Relaxed structures: C2/c BiVO4(010) on Pmc21 AlInN2(010) [wurtzite (10-10)]

2 cells of BiVO4(010) on 3 of AlInN2(010), with [101] along [001]; the film is strained by +4.9% and −3.5% in the plane and +0.1% along its normal. The learned potential PET-MAD placed the film on the substrate, for up to three pairs of terminations. DFT then relaxed up to 6 Å on each side of the interface, with the rest of the substrate held and the rest of the film rigid, and the same atoms of each slab alone.

The interface (24 Al, 16 Bi, 24 In, 48 N, 64 O and 16 V atoms), relaxed in r2SCAN+rVV10:
192
Lattice="0 5.3682 0 -9.8641 0 0 0 0 60.48" pbc="T T F"
N -6.577 3.134 7.883
N -3.288 3.134 7.883
N 0 3.134 7.883
In -6.578 5.17 8.041
In -3.29 5.17 8.041
In -0.002 5.17 8.041
Al -8.22 2.661 8.666
Al -4.932 2.661 8.666
Al -1.644 2.661 8.666
N -8.222 0.783 8.905
N -4.934 0.783 8.905
N -1.646 0.783 8.905
N -8.221 3.475 10.431
N -4.933 3.475 10.431
N -1.645 3.475 10.431
Al -8.22 5.346 10.646
Al -4.932 5.346 10.646
Al -1.644 5.346 10.646
N -6.577 0.509 11.461
N -3.289 0.509 11.461
N -0.001 0.509 11.461
In -6.577 2.694 11.525
In -3.289 2.694 11.525
In -0.001 2.694 11.525
N -6.576 3.183 13.636
N -3.288 3.183 13.636
N 0 3.183 13.636
In -6.576 5.364 13.556
In -3.288 5.364 13.556
In 0 5.364 13.556
Al -8.22 2.673 14.499
Al -4.932 2.673 14.499
Al -1.644 2.673 14.499
N -8.22 0.796 14.652
N -4.932 0.796 14.652
N -1.644 0.796 14.652
N -8.22 3.481 16.195
N -4.932 3.481 16.195
N -1.644 3.481 16.195
Al -8.22 5.357 16.348
Al -4.932 5.357 16.348
Al -1.644 5.357 16.348
N -6.576 0.499 17.211
N -3.288 0.499 17.211
N 0 0.499 17.211
In -6.576 2.68 17.291
In -3.288 2.68 17.291
In 0 2.68 17.291
In -6.576 5.364 19.318
In -3.288 5.364 19.318
In 0 5.364 19.318
N -6.576 3.183 19.398
N -3.288 3.183 19.398
N 0 3.183 19.398
Al -8.22 2.673 20.261
Al -4.932 2.673 20.261
Al -1.644 2.673 20.261
N -8.22 0.796 20.414
N -4.932 0.796 20.414
N -1.644 0.796 20.414
N -8.22 3.481 21.957
N -4.932 3.481 21.957
N -1.644 3.481 21.957
Al -8.22 5.357 22.11
Al -4.932 5.357 22.11
Al -1.644 5.357 22.11
N -6.576 0.499 22.974
N -3.288 0.499 22.974
N 0 0.499 22.974
In -6.576 2.68 23.053
In -3.288 2.68 23.053
In 0 2.68 23.053
In -9.853 0.012 25.123
In -6.619 0.004 25.076
N -6.612 3.195 25.144
N -3.272 3.182 25.139
In -3.254 5.365 25.079
N -9.855 3.192 25.152
Al -4.946 2.676 25.938
Al -8.238 2.695 26.047
Al -1.624 2.667 26.006
N -4.943 0.804 26.088
N -1.636 0.79 26.231
N -8.21 0.817 26.273
N -4.95 3.481 27.613
N -1.631 3.472 27.69
N -8.248 3.522 27.755
Al -4.913 5.347 27.764
Al -8.198 0.019 28.005
Al -1.683 5.331 27.981
In -3.306 2.557 28.577
N -3.374 0.433 28.72
In -6.569 2.647 28.686
N -6.438 0.516 28.839
N -0.026 0.525 28.87
In -0.028 2.711 28.871
O -8.544 2.335 30.641
O -3.655 2.791 30.636
O -6.241 3.568 30.561
O -1.09 3.7 30.569
Bi -5.074 0.086 30.8
Bi -9.717 0.229 31.187
V -2.308 3.006 31.66
V -7.343 2.813 31.782
O -1.403 1.463 32.008
O -6.293 1.449 32.187
O -7.665 4.257 32.577
O -2.668 4.36 32.555
O -8.581 1.92 33.302
O -3.582 1.996 33.307
O -5.144 4.365 33.423
O -0.234 4.35 33.494
V -9.305 3.114 34.339
V -4.367 3.132 34.3
Bi -6.836 0.336 34.364
Bi -1.975 0.348 34.365
O -5.595 2.304 35.198
O -0.658 2.313 35.242
O -8.052 3.855 35.3
O -3.122 3.899 35.286
O -8.078 1.174 36.244
O -3.146 1.174 36.244
O -5.627 4.998 36.249
O -0.695 4.998 36.249
Bi -6.851 3.083 37.135
Bi -1.919 3.083 37.135
V -9.318 0.403 37.198
V -4.386 0.403 37.198
O -5.052 1.696 38.098
O -0.12 1.696 38.098
O -8.649 4.482 38.098
O -3.717 4.482 38.098
O -7.516 1.69 39.203
O -2.584 1.69 39.203
O -6.183 4.477 39.208
O -1.251 4.477 39.208
V -6.853 0.401 40.108
V -1.921 0.401 40.108
Bi -9.322 3.09 40.168
Bi -4.39 3.09 40.168
O -5.612 1.173 41.057
O -0.68 1.173 41.057
O -8.098 5 41.057
O -3.166 5 41.057
O -8.093 2.314 42.035
O -3.161 2.314 42.035
O -5.612 3.858 42.03
O -0.68 3.858 42.03
Bi -9.317 0.399 42.921
Bi -4.385 0.399 42.921
V -6.852 3.087 42.984
V -1.92 3.087 42.984
O -6.183 1.798 43.884
O -1.251 1.798 43.884
O -7.518 4.38 43.884
O -2.586 4.38 43.884
O -8.649 1.793 44.994
O -3.717 1.793 44.994
O -5.05 4.374 44.99
O -0.118 4.374 44.99
V -9.319 3.085 45.894
V -4.387 3.085 45.894
Bi -6.856 0.406 45.954
Bi -1.924 0.406 45.954
O -5.632 2.316 46.843
O -0.7 2.316 46.843
O -8.078 3.857 46.843
O -3.146 3.857 46.843
O -8.095 1.12 47.831
O -3.163 1.12 47.831
O -5.624 5.044 47.898
O -0.692 5.044 47.898
V -9.294 0.392 48.817
V -4.362 0.392 48.817
Bi -6.856 3.08 48.769
Bi -1.924 3.08 48.769
O -5.136 1.734 49.693
O -0.204 1.734 49.693
O -8.607 4.456 49.674
O -3.675 4.456 49.674
O -7.691 1.585 50.619
O -2.759 1.585 50.619
O -6.114 4.229 50.784
O -1.183 4.229 50.784
V -6.868 0.309 51.562
V -1.936 0.309 51.562
Bi -9.399 2.819 51.551
Bi -4.467 2.819 51.551
O -5.68 1.203 52.425
O -0.748 1.203 52.425
O -7.944 5.091 52.617
O -3.012 5.091 52.617

The strained slab of C2/c BiVO4(010) alone (16 Bi, 64 O and 16 V atoms), relaxed in r2SCAN+rVV10:
96
Lattice="0 5.3682 0 -9.8641 0 0 0 0 35.84" pbc="T T F"
O -7.967 2.407 6.856
O -3.035 2.407 6.856
O -5.693 3.867 7.044
O -0.761 3.866 7.044
Bi -9.426 0.118 7.914
Bi -4.494 0.118 7.914
V -6.889 2.986 7.908
V -1.957 2.986 7.908
O -6.143 1.531 8.687
O -1.211 1.531 8.687
O -7.716 4.277 8.841
O -2.784 4.277 8.842
O -8.633 1.757 9.783
O -3.7 1.757 9.783
O -5.163 4.409 9.763
O -0.231 4.409 9.763
V -9.321 3.065 10.639
V -4.389 3.065 10.639
Bi -6.887 0.384 10.685
Bi -1.955 0.384 10.685
O -5.654 2.354 11.557
O -0.722 2.354 11.557
O -8.125 3.789 11.626
O -3.192 3.789 11.626
O -8.106 1.165 12.621
O -3.174 1.165 12.621
O -5.655 4.989 12.625
O -0.723 4.989 12.625
Bi -6.879 3.074 13.511
Bi -1.947 3.074 13.511
V -9.346 0.393 13.574
V -4.414 0.393 13.574
O -5.08 1.687 14.474
O -0.148 1.687 14.474
O -8.677 4.473 14.474
O -3.745 4.473 14.474
O -7.544 1.681 15.58
O -2.612 1.681 15.58
O -6.211 4.468 15.585
O -1.279 4.468 15.585
V -6.881 0.392 16.484
V -1.949 0.392 16.484
Bi -9.35 3.081 16.544
Bi -4.418 3.081 16.544
O -5.64 1.164 17.433
O -0.708 1.164 17.433
O -8.126 4.991 17.433
O -3.194 4.991 17.433
O -8.121 2.305 18.411
O -3.189 2.305 18.411
O -5.64 3.849 18.407
O -0.708 3.849 18.407
Bi -9.345 0.39 19.297
Bi -4.413 0.39 19.297
V -6.88 3.077 19.36
V -1.948 3.077 19.36
O -6.211 1.789 20.26
O -1.279 1.789 20.26
O -7.546 4.371 20.26
O -2.614 4.371 20.26
O -8.677 1.784 21.371
O -3.745 1.784 21.371
O -5.078 4.365 21.366
O -0.146 4.365 21.366
Bi -6.884 0.397 22.331
Bi -1.952 0.397 22.331
V -9.347 3.076 22.27
V -4.415 3.076 22.27
O -5.66 2.307 23.219
O -0.728 2.307 23.219
O -8.106 3.848 23.219
O -3.174 3.848 23.219
O -8.124 1.111 24.207
O -3.192 1.111 24.207
O -5.652 5.035 24.275
O -0.72 5.035 24.275
Bi -6.884 3.071 25.146
Bi -1.952 3.071 25.146
V -9.322 0.383 25.193
V -4.39 0.383 25.193
O -5.165 1.725 26.069
O -0.233 1.725 26.069
O -8.635 4.447 26.051
O -3.703 4.447 26.051
O -7.719 1.576 26.996
O -2.787 1.576 26.996
O -6.143 4.22 27.161
O -1.211 4.22 27.161
V -6.896 0.3 27.938
V -1.964 0.3 27.938
Bi -9.427 2.81 27.927
Bi -4.495 2.81 27.927
O -5.708 1.194 28.801
O -0.776 1.194 28.801
O -7.972 5.082 28.993
O -3.04 5.082 28.993

The interface (24 Al, 16 Bi, 24 In, 48 N, 64 O and 16 V atoms), relaxed in r2SCAN+rVV10:
192
Lattice="0 5.3682 0 -9.8641 0 0 0 0 60.48" pbc="T T F"
N -6.577 3.134 7.899
N -3.288 3.134 7.899
N 0 3.134 7.899
In -6.578 5.17 8.057
In -3.29 5.17 8.057
In -0.002 5.17 8.057
Al -8.22 2.661 8.682
Al -4.932 2.661 8.682
Al -1.644 2.661 8.682
N -8.222 0.783 8.921
N -4.934 0.783 8.921
N -1.646 0.783 8.921
N -8.221 3.475 10.447
N -4.933 3.475 10.447
N -1.645 3.475 10.447
Al -8.22 5.346 10.662
Al -4.932 5.346 10.662
Al -1.644 5.346 10.662
N -6.577 0.509 11.477
N -3.289 0.509 11.477
N -0.001 0.509 11.477
In -6.577 2.694 11.541
In -3.289 2.694 11.541
In -0.001 2.694 11.541
In -6.576 5.364 13.572
In -3.288 5.364 13.572
In 0 5.364 13.572
N -6.576 3.183 13.652
N -3.288 3.183 13.652
N 0 3.183 13.652
Al -8.22 2.673 14.515
Al -4.932 2.673 14.515
Al -1.644 2.673 14.515
N -8.22 0.796 14.668
N -4.932 0.796 14.668
N -1.644 0.796 14.668
N -8.22 3.481 16.211
N -4.932 3.481 16.211
N -1.644 3.481 16.211
Al -8.22 5.357 16.364
Al -4.932 5.357 16.364
Al -1.644 5.357 16.364
N -6.576 0.499 17.227
N -3.288 0.499 17.227
N 0 0.499 17.227
In -6.576 2.68 17.307
In -3.288 2.68 17.307
In 0 2.68 17.307
In -6.576 5.364 19.334
In -3.288 5.364 19.334
In 0 5.364 19.334
N -6.576 3.183 19.414
N -3.288 3.183 19.414
N 0 3.183 19.414
Al -8.22 2.673 20.277
Al -4.932 2.673 20.277
Al -1.644 2.673 20.277
N -8.22 0.796 20.43
N -4.932 0.796 20.43
N -1.644 0.796 20.43
N -8.22 3.481 21.973
N -4.932 3.481 21.973
N -1.644 3.481 21.973
Al -8.22 5.357 22.126
Al -4.932 5.357 22.126
Al -1.644 5.357 22.126
N -6.576 0.499 22.989
N -3.288 0.499 22.989
N 0 0.499 22.989
In -6.576 2.68 23.069
In -3.288 2.68 23.069
In 0 2.68 23.069
In -6.555 0.021 25.113
In -0.008 0.006 25.11
In -3.314 5.366 25.11
N -6.568 3.206 25.159
N -3.303 3.184 25.165
N -0.014 3.186 25.168
Al -1.661 2.646 25.995
Al -8.214 2.687 25.995
Al -4.943 2.689 26.019
N -8.21 0.816 26.156
N -1.677 0.773 26.202
N -4.921 0.818 26.268
N -1.669 3.427 27.713
N -8.223 3.521 27.687
N -4.94 3.522 27.721
Al -8.234 0.029 27.905
Al -1.604 5.298 27.928
Al -4.979 0.018 28.014
In -9.848 2.535 28.626
N -9.863 0.453 28.67
In -3.324 2.57 28.664
In -6.601 2.687 28.718
N -6.634 0.599 28.805
N -3.242 0.409 28.874
O -4.381 2.168 30.63
O -6.31 3.939 30.567
O -1.362 4.07 30.639
O -9.225 2.287 30.728
Bi -2.715 0.402 31.191
Bi -7.626 0.481 31.515
V -5.241 3.206 31.655
V -0.304 3.287 31.728
O -3.942 4.25 32.217
O -8.891 4.214 32.494
O -6.356 2.245 32.595
O -1.334 2.326 32.68
O -6.346 5.021 33.211
O -3.9 1.407 33.429
O -1.435 5.068 33.385
O -8.774 1.332 33.469
V -5.188 0.563 34.234
V -0.255 0.521 34.318
Bi -7.653 3.139 34.347
Bi -2.664 3.124 34.344
O -5.937 1.749 35.23
O -4.549 4.678 35.166
O -0.986 1.788 35.264
O -9.467 4.653 35.287
O -8.354 1.843 36.348
O -3.422 1.843 36.348
O -7.021 4.63 36.353
O -2.089 4.63 36.353
V -7.691 0.554 37.252
V -2.759 0.554 37.252
Bi -5.228 3.243 37.313
Bi -0.296 3.243 37.313
O -6.45 1.326 38.201
O -1.518 1.326 38.201
O -8.936 5.153 38.202
O -4.004 5.153 38.202
O -8.931 2.467 39.179
O -3.999 2.467 39.179
O -6.45 4.011 39.175
O -1.518 4.011 39.175
Bi -5.223 0.552 40.065
Bi -0.291 0.552 40.065
V -7.691 3.239 40.128
V -2.758 3.239 40.128
O -7.021 1.951 41.028
O -2.089 1.951 41.028
O -8.357 4.532 41.028
O -3.424 4.532 41.028
O -9.487 1.946 42.139
O -4.555 1.946 42.139
O -5.888 4.527 42.134
O -0.956 4.527 42.134
V -5.225 3.238 43.038
V -0.293 3.238 43.038
Bi -7.694 0.559 43.099
Bi -2.762 0.559 43.099
O -6.47 2.469 43.988
O -1.538 2.469 43.988
O -8.916 4.01 43.987
O -3.984 4.01 43.987
O -8.916 1.327 44.961
O -3.984 1.327 44.961
O -6.465 5.151 44.965
O -1.533 5.151 44.965
V -5.224 0.555 45.914
V -0.292 0.555 45.914
Bi -7.689 3.236 45.851
Bi -2.757 3.236 45.851
O -5.89 1.848 46.814
O -0.958 1.848 46.814
O -9.487 4.635 46.814
O -4.555 4.635 46.814
O -8.352 1.808 47.943
O -3.42 1.808 47.943
O -7.023 4.665 47.945
O -2.091 4.665 47.945
V -7.689 0.553 48.858
V -2.756 0.553 48.858
Bi -5.224 3.233 48.932
Bi -0.292 3.233 48.932
O -6.414 1.34 49.785
O -1.482 1.34 49.785
O -8.964 5.129 49.787
O -4.032 5.129 49.787
O -8.97 2.369 50.721
O -4.038 2.369 50.721
O -6.401 4.097 50.727
O -1.469 4.097 50.727
Bi -5.214 0.541 51.557
Bi -0.282 0.541 51.557
V -7.694 3.239 51.641
V -2.762 3.239 51.641
O -6.956 2.098 52.58
O -2.024 2.098 52.58
O -8.453 4.399 52.556
O -3.521 4.399 52.556

The strained slab of C2/c BiVO4(010) alone (16 Bi, 64 O and 16 V atoms), relaxed in r2SCAN+rVV10:
96
Lattice="0 5.3682 0 -9.8641 0 0 0 0 35.84" pbc="T T F"
O -9.487 2.117 6.912
O -4.554 2.117 6.912
O -6.028 4.431 7.003
O -1.097 4.431 7.003
V -5.236 3.243 7.884
V -0.304 3.243 7.884
Bi -7.634 0.497 7.973
Bi -2.702 0.497 7.972
O -6.474 2.357 8.833
O -1.541 2.357 8.834
O -8.833 4.075 8.771
O -3.901 4.075 8.771
O -6.488 5.119 9.734
O -1.556 5.119 9.734
O -8.86 1.325 9.758
O -3.928 1.325 9.758
Bi -7.684 3.208 10.599
Bi -2.752 3.208 10.599
V -5.216 0.554 10.673
V -0.284 0.554 10.673
O -5.891 1.806 11.588
O -0.959 1.806 11.588
O -9.496 4.663 11.583
O -4.564 4.663 11.583
O -8.357 1.838 12.715
O -3.425 1.838 12.715
O -7.024 4.625 12.719
O -2.092 4.625 12.719
V -7.694 0.549 13.619
V -2.762 0.549 13.619
Bi -5.231 3.238 13.679
Bi -0.299 3.238 13.679
O -6.454 1.321 14.568
O -1.522 1.321 14.568
O -8.939 5.148 14.568
O -4.007 5.148 14.568
O -8.934 2.463 15.546
O -4.002 2.463 15.546
O -6.453 4.006 15.541
O -1.521 4.006 15.541
Bi -5.226 0.548 16.431
Bi -0.294 0.548 16.431
V -7.694 3.235 16.495
V -2.762 3.235 16.495
O -7.024 1.946 17.395
O -2.092 1.946 17.395
O -8.36 4.528 17.395
O -3.428 4.528 17.395
O -9.49 1.941 18.505
O -4.558 1.941 18.505
O -5.891 4.522 18.5
O -0.959 4.522 18.5
V -5.228 3.234 19.404
V -0.296 3.234 19.404
Bi -7.697 0.554 19.465
Bi -2.765 0.554 19.465
O -6.473 2.464 20.354
O -1.541 2.464 20.354
O -8.919 4.006 20.354
O -3.987 4.006 20.354
O -8.919 1.322 21.327
O -3.987 1.322 21.327
O -6.468 5.147 21.332
O -1.536 5.147 21.332
Bi -7.692 3.232 22.217
Bi -2.76 3.232 22.217
V -5.228 0.551 22.281
V -0.296 0.551 22.281
O -5.894 1.844 23.181
O -0.962 1.844 23.181
O -9.49 4.63 23.181
O -4.558 4.63 23.181
O -8.355 1.804 24.309
O -3.423 1.804 24.309
O -7.026 4.66 24.311
O -2.094 4.66 24.311
V -7.692 0.548 25.224
V -2.76 0.548 25.224
Bi -5.227 3.229 25.298
Bi -0.295 3.229 25.298
O -6.417 1.335 26.151
O -1.485 1.335 26.151
O -8.967 5.124 26.153
O -4.035 5.124 26.153
O -8.973 2.364 27.087
O -4.041 2.364 27.087
O -6.404 4.093 27.093
O -1.472 4.093 27.093
Bi -5.218 0.536 27.923
Bi -0.285 0.536 27.923
V -7.697 3.234 28.007
V -2.765 3.234 28.007
O -6.959 2.094 28.946
O -2.027 2.094 28.946
O -8.456 4.394 28.923
O -3.524 4.394 28.923
